Relaxed crystal structures

Ho5AsS4 (Immm), relaxed in r2SCAN:
{"group": "Immm", "cell": {"a": 3.919, "b": 5.54, "c": 19.519}, "sites": [["Ho", "2a", 0, 0, 0], ["Ho", "4i", 0, 0, 0.2002], ["Ho", "4i", 0, 0, 0.3975], ["As", "2d", 0.5, 0, 0.5], ["S", "4j", 0.5, 0, 0.1009], ["S", "4j", 0.5, 0, 0.2983]]}

Th5AsSe4 (Immm), relaxed in r2SCAN:
{"group": "Immm", "cell": {"a": 4.22, "b": 5.957, "c": 21.03}, "sites": [["Th", "2a", 0, 0, 0], ["Th", "4i", 0, 0, 0.2005], ["Th", "4i", 0, 0, 0.4014], ["As", "2d", 0.5, 0, 0.5], ["Se", "4j", 0.5, 0, 0.1002], ["Se", "4j", 0.5, 0, 0.3]]}

Th5AsSe4 (Immm), relaxed in PBEsol:
{"group": "Immm", "cell": {"a": 4.172, "b": 5.886, "c": 20.766}, "sites": [["Th", "2a", 0, 0, 0], ["Th", "4i", 0, 0, 0.2002], ["Th", "4i", 0, 0, 0.4006], ["As", "2d", 0.5, 0, 0.5], ["Se", "4j", 0.5, 0, 0.1001], ["Se", "4j", 0.5, 0, 0.2998]]}

Th5AsS4 (Immm), relaxed in PBEsol:
{"group": "Immm", "cell": {"a": 4.052, "b": 5.719, "c": 20.137}, "sites": [["Th", "2a", 0, 0, 0], ["Th", "4i", 0, 0, 0.1993], ["Th", "4i", 0, 0, 0.3957], ["As", "2d", 0.5, 0, 0.5], ["S", "4j", 0.5, 0, 0.0997], ["S", "4j", 0.5, 0, 0.297]]}
